Relaxed crystal structures

Fe2Co2Rh (R-3m), relaxed in r2SCAN:
{"group": "R-3m", "cell": {"a": 4.081, "c": 12.584}, "sites": [["Rh", "3a", 0, 0, 0], ["Co", "6c", 0, 0, 0.2045], ["Fe", "6c", 0, 0, 0.4036]]}

Fe3Co2 (R-3m), relaxed in r2SCAN:
{"group": "R-3m", "cell": {"a": 4.009, "c": 24.56}, "sites": [["Fe", "3a", 0, 0, 0], ["Fe", "6c", 0, 0, 0.0999], ["Co", "6c", 0, 0, 0.1998], ["Fe", "6c", 0, 0, 0.2999], ["Co", "6c", 0, 0, 0.4005], ["Fe", "3b", 0, 0, 0.5]]}

Fe5Co3 (R-3m), relaxed in r2SCAN:
{"group": "R-3m", "cell": {"a": 4.008, "c": 19.663}, "sites": [["Fe", "3a", 0, 0, 0], ["Fe", "6c", 0, 0, 0.1251], ["Co", "6c", 0, 0, 0.2496], ["Fe", "6c", 0, 0, 0.3752], ["Co", "3b", 0, 0, 0.5]]}

Fe5Co3 (Cmmm), relaxed in r2SCAN:
{"group": "Cmmm", "cell": {"a": 8.04, "b": 5.662, "c": 4.013}, "sites": [["Fe", "2a", 0, 0, 0], ["Co", "2b", 0.5, 0, 0], ["Co", "4h", 0.25, 0, 0.5], ["Fe", "4e", 0.25, 0.25, 0], ["Fe", "4j", 0, 0.2509, 0.5]]}

Fe4Co3Ga (R-3m), relaxed in r2SCAN:
{"group": "R-3m", "cell": {"a": 8.044, "c": 4.962}, "sites": [["Fe", "3a", 0, 0, 0], ["Ga", "3b", 0, 0, 0.5], ["Co", "9e", 0.5, 0, 0], ["Fe", "9d", 0.5, 0, 0.5]]}
